Relaxed structures: amorphous Si24As23Ge18Se35

A learned potential made each cell by melting and quenching, and DFT then relaxed it at 0 K.

A cell of the glass, with its volume free (As22Ge17Se34Si23), relaxed in r2SCAN+rVV10:
96
Lattice="13.68 0 0 0 13.68 0 0 0 13.68" pbc="T T T"
Se 8.39 11.668 0.262
Se 3.713 1.71 0.521
As 6.947 3.592 0.483
Ge 10.287 1.444 0.713
Se 10.281 8.355 0.718
Si 8.023 8.162 0.956
Si 10.306 10.66 1.02
Se 13.474 6.357 1.104
As 3.775 5.591 1.248
As 5.047 9.755 1.172
As 7.875 1.523 1.521
Ge 1.475 4.672 1.54
Si 4.805 3.433 1.58
Ge 10.641 4.595 1.658
Si 7.3 10.228 1.687
Se 1.779 9.345 2.001
As 4.504 11.946 2.12
Ge 0.634 13.157 2.179
Se 11.726 2.394 2.306
As 8.268 3.753 2.518
Ge 12.976 9.402 2.465
Se 7.205 6.827 2.631
Si 2.257 11.484 2.736
Si 5.373 8.191 3.056
Si 10.528 11.346 3.301
Si 13.079 6.121 3.385
Se 3.781 6.572 3.476
Se 1.476 1.131 3.59
Se 4.764 3.037 3.787
Se 12.765 11.669 3.767
Se 0.911 4.486 3.868
Se 10.947 5.678 3.87
Se 9.569 13.354 3.972
Ge 7.012 2.149 4.134
Si 7.688 10.344 4.051
Ge 4.637 11.378 4.526
Ge 2.168 8.742 4.598
Se 9.809 9.563 4.571
Se 13.318 8.082 4.658
As 5.867 9.287 5.115
As 2.275 11.36 5.11
Si 7.855 12.361 5.213
Se 5.811 13.399 5.277
Ge 0.667 0.287 5.835
As 7.043 5.126 6.306
Se 9.396 2.191 6.354
Se 12.888 2.318 6.45
Se 5.785 3.184 7.001
Se 2.638 1.664 7.101
Se 10.931 5.677 7.251
As 8.62 12.047 7.431
Ge 9.007 4.258 7.511
As 1.109 5.242 7.611
Se 1.119 9.034 7.743
Si 0.775 2.888 7.924
As 4.411 7.578 7.876
Si 9.01 0.662 8.039
Si 6.503 6.558 8.132
Se 8.129 8.168 8.05
As 4.335 12.223 8.205
Si 3.313 5.615 8.589
Si 10.047 7.111 8.783
Se 0.119 12.332 8.905
Si 6.67 12.343 8.903
Si 4.85 3.889 8.985
Si 3.334 0.576 9.07
Se 11.296 8.973 9.075
As 7.072 0.983 9.393
As 10.914 0.957 9.418
Si 13.434 8.159 9.383
Si 1.493 10.525 9.473
As 13.592 5.828 9.739
Si 8.646 4.264 9.923
As 6.461 5.206 10.121
Si 1.296 0.17 10.175
As 0.234 2.31 10.188
Ge 5.051 8.909 10.174
As 3.643 11.043 10.252
As 4.312 2.198 10.584
Se 7.03 10.965 10.579
Ge 2.244 5.795 10.675
Se 9.886 6.001 10.775
Si 9.525 2.289 10.889
As 10.088 12.874 10.971
Se 0.513 9.338 11.19
Ge 2.184 3.343 11.311
As 8.067 0.568 11.596
Se 3.544 7.49 11.856
Se 1.688 13.002 12.287
Se 10.8 3.05 12.618
Ge 5.488 5.995 12.567
Se 7.188 7.781 12.568
Ge 11.496 13.519 12.957
Se 12.155 11.232 13.533
Ge 0.132 0.622 13.643
Ge 1.586 2.701 13.644

A cell of the glass, with its volume free (As24Ge19Se36Si25), relaxed in r2SCAN+rVV10:
104
Lattice="13.8822 0 0 0 13.8822 0 0 0 13.8822" pbc="T T T"
Se 12.577 5.037 0.041
As 0.731 6.382 0.12
Se 3.634 7.742 0.171
Ge 7.306 7.024 0.279
Se 0.626 11.364 0.26
As 1.85 2.754 0.651
Se 9.6 3.03 0.744
Ge 9.148 9.961 0.721
Se 8.703 12.956 0.718
Si 13.397 3.046 0.762
Ge 6.437 12.612 1.429
As 5.948 2.731 1.675
Se 12.608 8.783 1.883
Ge 5.809 10.244 1.888
Si 8.036 3.833 2.214
As 4.676 4.742 2.291
Si 10.948 10.32 2.417
Se 11.844 12.486 2.365
Se 7.837 6.054 2.508
Si 10.234 1.899 2.637
Si 9.821 13.461 2.661
Si 2.68 3.562 2.764
Ge 12.425 2.782 2.938
Se 2.588 8.494 3.229
As 2.273 12.531 3.248
Ge 3.83 10.557 3.371
Se 7.472 9.346 3.475
Si 6.387 13.485 3.848
As 5.685 1.908 3.965
Se 1.741 5.231 4.009
Se 8.916 2.976 4.167
Se 12.052 4.787 4.248
Ge 0.382 8.547 4.264
Se 0.073 1.795 4.52
Si 3.338 2.064 4.55
Ge 0.875 10.977 4.617
Se 10.809 9.887 4.659
As 8.587 13.084 4.68
Si 8.661 10.638 4.992
Si 0.128 4.013 5.094
As 5.538 5.942 5.364
As 2.86 13.693 5.367
As 4.717 10.29 5.63
Se 13.205 12.356 5.799
Ge 5.128 12.687 5.828
As 6.284 3.542 5.852
Se 9.322 6.75 5.851
Si 2.461 10.334 6.358
Ge 3.907 3.271 6.633
Si 7.266 6.574 6.834
As 1.484 8.25 6.878
Se 10.705 2.904 7.057
Si 1.006 13.001 7.119
Se 0.732 4.131 7.27
Ge 4.11 5.604 7.381
Si 8.531 9.996 7.375
Se 10.402 13.116 7.586
Se 12.392 6.423 7.874
Si 10.252 7.128 7.919
As 6.632 8.644 7.901
Si 6.387 13.226 7.918
As 7.222 1.569 8.024
Se 10.609 9.376 8.138
Se 0.131 0.895 8.286
Si 9.638 1.268 8.289
Ge 12.399 4.063 8.31
As 7.735 4.796 8.363
Ge 3.355 7.701 8.448
As 2.139 11.412 8.446
Se 3.732 1.777 8.507
Ge 8.424 12.096 8.506
As 0.287 9.7 8.561
Si 5.555 5.007 9.27
Se 5.183 12.38 9.722
As 9.165 6.176 9.817
Si 7.419 7.795 9.986
Se 1.881 6.56 10.091
Si 6.669 1.795 10.349
Si 0.04 0.114 10.404
As 4.654 3.06 10.393
Ge 9.843 1.052 10.64
Si 1.136 8.612 10.623
Se 13.181 11.85 10.65
Se 12.55 3.893 10.688
As 5.461 6.769 10.891
As 8.787 12.652 10.954
Si 6.536 13.499 11.245
Ge 12.191 1.572 11.289
Se 7.999 9.556 11.277
Se 8.387 2.789 11.463
Se 2.728 10.092 11.475
Se 1.977 0 11.63
Ge 10.239 8.473 11.628
Si 1.208 11.742 11.966
As 13.416 7.84 12.236
As 6.373 5.237 12.664
As 2.129 4.587 12.879
Se 11.019 10.635 12.914
Se 5.284 13.352 13.254
Ge 5.737 8.975 13.588
Se 12.387 1.224 13.664
Si 13.001 9.678 13.693
Ge 4.222 5.475 13.873
Se 9.685 7.401 13.88

A cell of the glass, with its volume free (As22Ge17Se34Si23), relaxed in r2SCAN+rVV10:
96
Lattice="13.6331 0 0 0 13.6331 0 0 0 13.6331" pbc="T T T"
Se 12.392 6.606 0.054
As 1.838 1.489 0.33
Si 8.063 5.473 0.544
Si 5.119 3.245 0.634
Si 11.756 10.854 0.625
Ge 10.609 13.003 0.722
Si 10.37 7.345 0.815
Se 4.271 8.725 0.897
Se 7.088 10.866 1.023
Si 3.589 0.066 1.191
Se 0.341 10.842 1.319
As 1.642 5.288 1.353
Se 5.898 5.257 1.463
Se 10.573 9.371 1.939
Si 1.02 3.091 2.012
As 5.356 1.371 2.051
Se 12.332 3.242 2.235
Se 9.622 5.687 2.237
Ge 13.076 6.119 2.344
Se 9.569 0.722 2.358
Se 3.23 12.004 2.669
As 3.13 5.11 3.378
Se 7.336 7.93 3.389
Si 11.431 1.464 3.451
Se 12.981 13.476 3.762
Ge 3.958 1.774 4.034
As 1.911 3.082 4.217
Ge 7.208 5.436 4.377
As 3.424 8.822 4.458
Se 13.311 10.016 4.717
Ge 4.005 13.056 4.692
Si 5.79 8.44 4.893
Se 9.898 11.519 4.923
As 2.213 6.681 5.097
Se 5.627 2.919 5.302
As 6.343 12.618 5.272
Se 10.516 1.647 5.532
Si 11.425 13.154 5.492
Se 10.345 7.88 5.645
Se 9.093 4.75 5.84
Si 11.322 9.935 5.805
Ge 5.867 10.408 6.225
Se 12.635 4.85 6.326
Ge 5.921 6.505 6.258
As 2.68 12.117 6.486
Si 3.718 5.746 6.743
As 3.525 9.828 6.774
Ge 0.396 11.059 6.795
Si 4.231 3.448 7.081
Si 11.702 6.793 7.164
As 6.218 0.349 7.318
Se 2.599 1.907 7.509
As 12.431 12.794 7.574
Se 0.106 7.639 7.809
Si 8.645 5.185 7.997
As 11.329 10.671 8.09
As 7.149 7.009 8.316
Se 7.128 10.277 8.253
Ge 3.846 13.521 8.272
Si 12.207 4.383 8.525
Se 11.687 2.183 8.829
Se 3.215 6.648 8.795
Si 13.373 9.636 8.878
Si 7.051 12.448 8.914
Se 7.816 3.197 8.969
Si 5.544 3.583 9.044
As 10.609 6.021 9.164
As 9.324 12.635 9.545
Ge 5.34 5.903 9.554
Se 1.775 10.485 9.618
Se 0.47 4.537 9.829
Se 1.131 0.793 10.386
Si 13.262 2.542 10.482
Ge 5.419 13.342 10.671
Ge 9.443 1.129 10.835
Ge 4.935 2.219 10.957
As 12.572 8.854 11.102
Se 5.31 9.638 11.272
As 9.267 10.791 11.263
Si 1.157 9.547 11.592
As 11.685 11.027 11.833
Se 5.337 5.97 11.947
Se 2.051 7.478 11.958
As 7.368 0.328 12.214
Ge 11.543 0.559 12.378
Si 4.236 7.936 12.38
Ge 0.324 13.508 12.42
Se 12.34 2.884 12.52
Ge 6.697 2.603 12.652
As 3.217 3.228 12.713
Se 8.734 3.762 12.824
As 3.767 12.324 12.873
Se 8.55 7.414 13.039
Si 1.44 11.402 12.985
Ge 8.574 12.131 13.251
Si 5.221 10.484 13.427

A cell of the glass, with its volume free (As24Ge19Se36Si25), relaxed in r2SCAN+rVV10:
104
Lattice="13.9655 0 0 0 13.9655 0 0 0 13.9655" pbc="T T T"
Si 2.915 8.41 0.077
Si 10.947 1.018 0.42
Se 4.319 0.213 0.582
Se 4.866 7.358 0.703
Se 3.352 10.589 0.704
Ge 10.68 10.992 0.715
Si 5.425 9.598 0.76
Se 0.919 7.708 0.923
Se 9.023 7.551 1.328
Si 1.15 5.476 1.494
Se 11.948 13.189 1.532
Ge 6.619 0.831 1.605
As 12.778 4.98 2.124
Se 9.999 1.996 2.275
Se 11.978 9.849 2.401
As 0.664 1.911 2.55
Se 6.673 10.335 2.494
Se 6.21 3.018 2.791
As 3.044 2.624 2.874
Si 10.612 8.108 2.891
Ge 7.571 8.199 3.134
As 2.879 5.137 3.178
Se 0.605 11.942 3.246
Si 10.692 0.109 3.397
As 12.402 6.791 3.77
Si 13.719 3.669 3.868
Se 9.206 4.911 3.877
Se 2.961 8.632 3.86
Si 0.474 0.071 4.027
As 5.833 6.688 3.976
Se 9.372 12.346 4.043
Ge 2.737 11.074 4.599
Se 5.851 13.433 4.606
Se 9.298 8.777 4.683
Si 12.34 0.611 5.004
Si 1.359 4.951 5.003
Ge 6.762 2.888 5.105
Si 3.018 1.987 5.214
Si 7.343 5.214 5.166
Ge 10.977 5.427 5.325
As 12.251 3.033 5.625
Se 1.987 0.021 5.717
Se 8.833 1.757 5.745
Ge 7.998 13.477 5.701
Se 6.012 10.212 5.888
Ge 5.15 1.307 5.989
Si 2.368 8.231 5.978
Se 0.581 6.76 6.228
Ge 5.95 7.834 6.187
As 2.225 3.614 6.735
Se 1.699 10.213 6.774
Se 12.094 13.257 6.824
Ge 9.874 6.725 7.221
Se 3.943 7.08 7.233
Si 0.017 2.879 7.332
As 7.481 6.186 7.33
Ge 10.489 9.081 7.863
As 8.319 12.335 7.928
Si 6.265 11.073 8.005
Ge 5.165 0.622 8.334
Ge 13.472 0.705 8.257
As 4.21 12.266 8.486
Ge 6.871 3.674 8.923
Se 1.717 0.347 9.127
As 4.49 2.847 9.094
As 10.338 5.269 9.345
Ge 7.248 0.1 9.414
As 0.012 4.109 9.385
As 12.371 8.539 9.444
As 6.332 9.083 9.351
Ge 8.767 9.132 9.73
As 11.673 3.219 9.767
As 13.224 11.952 9.77
As 8.626 2.04 9.869
As 12.086 0.094 10.301
Ge 1.287 2.174 10.643
Si 11.376 6.891 10.74
Se 1.687 9.927 10.676
Se 6.555 5.362 10.766
Se 2.997 6.437 10.811
Si 11.752 10.4 10.76
Se 9.579 11.059 10.945
As 4.258 12.113 10.959
Si 8.726 5.402 11.162
Si 5.151 9.885 11.279
Ge 3.637 2.723 11.38
As 6.363 13.25 11.598
Si 3.223 8.48 11.748
Se 9.343 7.617 11.752
Si 0.356 11.43 11.782
Si 13.669 0.885 11.917
Si 11.68 3.831 12.098
Si 8.511 2.132 12.193
Se 12.732 5.901 12.279
Si 4.999 1.037 12.543
Ge 3.797 4.924 12.729
Se 6.748 10.031 12.931
Se 12.648 10.139 12.916
Se 9.397 0.134 12.996
As 9.536 4.136 13.012
Se 0.937 13.228 13.058
Se 6.576 2.56 13.395
As 12.766 2.327 13.594
Se 1.589 4.127 13.695

A cell of the glass, with its volume free (As22Ge17Se34Si23), relaxed in r2SCAN+rVV10:
96
Lattice="13.5937 0 0 0 13.5937 0 0 0 13.5937" pbc="T T T"
Ge 2.796 4.444 0.05
Se 2.892 6.861 0.368
Ge 6.992 0.277 0.543
Si 5.11 7.515 0.577
As 5.991 2.608 0.676
Si 10.003 11.108 0.703
Se 10.881 4.624 0.765
Ge 9.6 13.509 0.801
Se 12.64 8.427 0.952
Si 13.135 0.523 1.171
Ge 7.058 4.727 1.33
Si 12.278 10.612 1.281
Ge 3.576 2.552 1.65
Se 5.628 12.312 1.733
Si 8.252 8.073 1.903
Se 2.546 10.573 1.954
Se 11.193 0.993 2.31
Se 8.548 10.334 2.28
Si 9.281 4.969 2.354
Se 1.207 0.513 2.776
As 5.936 7.926 2.786
Se 13.552 5.613 2.95
Ge 5.849 5.493 3.3
Si 1.217 11.867 3.319
As 9.677 7.013 3.419
Ge 12.236 7.775 3.38
Se 12.646 11.165 3.52
Se 3.67 4.403 3.624
Si 6.029 12.879 3.87
Se 9.17 3.468 4.047
Se 8.157 0.038 4.133
Se 4.481 0.924 4.309
Ge 1.793 5.964 4.324
Se 2.985 8.013 4.631
Ge 7.174 4.462 5.129
Se 5.982 11.086 5.295
Se 2.173 11.555 5.41
Si 8.049 11.969 5.727
Ge 11.342 5.586 5.816
Se 9.894 10.653 5.751
Si 3.136 13.578 5.901
Se 11.553 0.227 6.21
As 7.7 6.601 6.245
Se 1.598 1.592 6.334
Ge 6.66 2.328 6.444
Se 12.595 3.634 6.402
As 1.908 5.228 6.678
Si 3.485 7.061 6.721
Si 10.361 12.301 7.333
Se 12.317 7.76 7.352
As 8.966 2.925 7.466
Ge 9.436 5.37 7.48
Ge 5.651 6.221 7.542
Se 8.17 12.898 7.794
Ge 11.426 2.065 7.902
Se 4.267 13.484 7.879
Si 0.764 6.836 8.053
Ge 5.491 3.782 8.207
As 2.479 8.496 8.35
Si 2.648 1.468 8.365
Se 8.755 9.284 8.76
As 3.117 3.711 9.029
Se 11.531 11.692 9.195
Si 11.731 7.123 9.558
Se 5.276 10.683 9.638
Si 8.7 2.803 9.769
As 9.561 6.155 9.831
As 5.881 6.94 9.845
Se 1.238 0.491 9.875
Se 0.007 5.851 9.996
Si 6.86 9.073 10.022
As 3.496 7.346 10.335
Si 10.195 10.193 10.327
As 6.694 3.838 10.41
Se 8.767 0.682 10.649
As 10.565 4.047 10.622
Se 11.794 8.773 11.15
Si 4.03 9.498 11.195
As 3.453 3.226 11.439
Se 12.205 1.407 11.473
Se 1.952 10.37 11.528
Si 2.071 1.326 11.837
Si 5.616 2.323 11.863
As 5.62 13.502 11.999
As 8.915 11.147 12.135
Si 7.419 9.299 12.267
Ge 10.067 1.404 12.528
As 9.335 3.765 12.752
As 6.523 6.053 12.953
Si 0.163 2.031 13.057
As 8.547 7.443 13.18
As 5.255 9.702 13.214
As 3.485 0.157 13.324
Se 0.407 4.292 13.346
As 13.207 12.183 13.338
Ge 2.038 11.711 13.492

A cell of the glass, with its volume free (As24Ge19Se36Si25), relaxed in r2SCAN+rVV10:
104
Lattice="14.0212 0 0 0 14.0212 0 0 0 14.0212" pbc="T T T"
Se 11.133 4.503 0.215
Ge 8.466 9.797 0.192
Ge 12.54 9.571 0.293
Si 0.924 10.036 0.298
Se 6.904 3.924 0.527
Si 2.403 1.778 0.935
As 5.268 11.366 0.922
Si 12.93 5.672 0.984
Si 11.254 11.486 1.117
Se 3.058 3.943 1.255
Si 3.533 9.856 1.345
Se 12.914 13.056 1.33
Ge 9.75 6.342 1.515
As 11.978 7.663 1.777
Ge 12.551 2.723 1.865
Se 5.937 6.955 2.06
As 1.606 10.748 2.48
Se 6.424 0.392 2.612
Ge 7.599 2.744 2.646
As 8.426 9.34 2.619
Se 2.318 0.477 2.805
Se 13.753 4.628 2.785
Si 4.272 8.273 2.839
Ge 6.419 10.731 3.029
Si 10.14 10.894 3.113
Se 2.41 6.937 3.167
As 0.278 1.384 3.737
Ge 12.713 13.536 3.692
Si 1.174 8.762 3.752
Ge 10.568 0.79 3.915
Se 5.63 3.951 3.905
Si 12.931 8.21 3.857
Si 7.021 12.773 4.098
As 9.365 12.66 4.546
Si 11.753 10.077 4.576
As 5.235 9.451 4.745
Se 9.171 4.81 4.78
Ge 5.238 1.5 4.901
As 13.497 11.635 5.072
Se 12.551 6.594 5.422
Si 7.154 4.058 5.606
Si 0.593 1.638 6.148
As 1.489 9.324 6.117
Ge 4.119 11.403 6.098
As 2.132 12.968 6.128
Se 10.971 1.556 6.187
Se 6.024 12.936 6.151
Se 7.192 1.956 6.395
Se 3.13 7.577 6.427
Se 8.648 8.334 6.353
Se 0.012 3.836 6.528
Si 10.506 9.637 6.492
Si 8.96 6.075 6.684
As 2.822 1.239 6.792
Se 9.408 11.668 6.786
Si 12.774 0.514 7.133
Ge 13.693 7.842 7.13
Se 6.773 5.624 7.229
As 12.856 12.173 7.43
Se 3.524 4.608 7.923
Se 10.499 5.259 8.093
Si 1.169 12.184 8.214
Si 1.273 4.45 8.313
Se 11.827 9.033 8.335
Si 2.921 6.781 8.538
As 4.365 11.121 8.577
As 0.584 6.606 9.084
Si 2.415 1.441 9.173
Se 12.588 1.459 9.226
As 2.226 10.147 9.211
Ge 5.783 8.968 9.421
Se 9.095 13.982 9.597
As 4.686 1.33 9.814
Ge 10.673 7.019 9.756
Ge 8.251 7.999 9.903
As 1.393 13.587 10.084
Se 8.723 10.406 10.192
As 1.091 3.133 10.274
Se 4.155 7.337 10.348
As 3.81 13.06 10.294
Si 11.217 0.073 10.431
Se 12.287 12.13 10.798
Se 7.871 3.304 10.952
Si 8.745 1.272 11.438
As 5.622 10.647 11.425
As 2.947 4.185 11.543
Ge 3.074 10.376 11.744
Ge 10.513 10.762 11.713
Si 4.326 2.26 11.994
Se 7.959 6.774 12.103
As 11.656 8.638 12.224
Se 10.865 1.29 12.326
Si 6.538 2.644 12.725
Se 7.239 0.456 12.94
Se 1.4 11.802 12.941
Se 0.353 5.998 13.261
Se 3.66 0.589 13.484
Si 1.634 4.138 13.494
Ge 9.656 7.79 13.464
As 2.669 8.584 13.491
Ge 6.145 9.527 13.499
Ge 5.49 7.093 13.553
As 9.51 11.955 13.611
Se 0.352 2.17 13.858
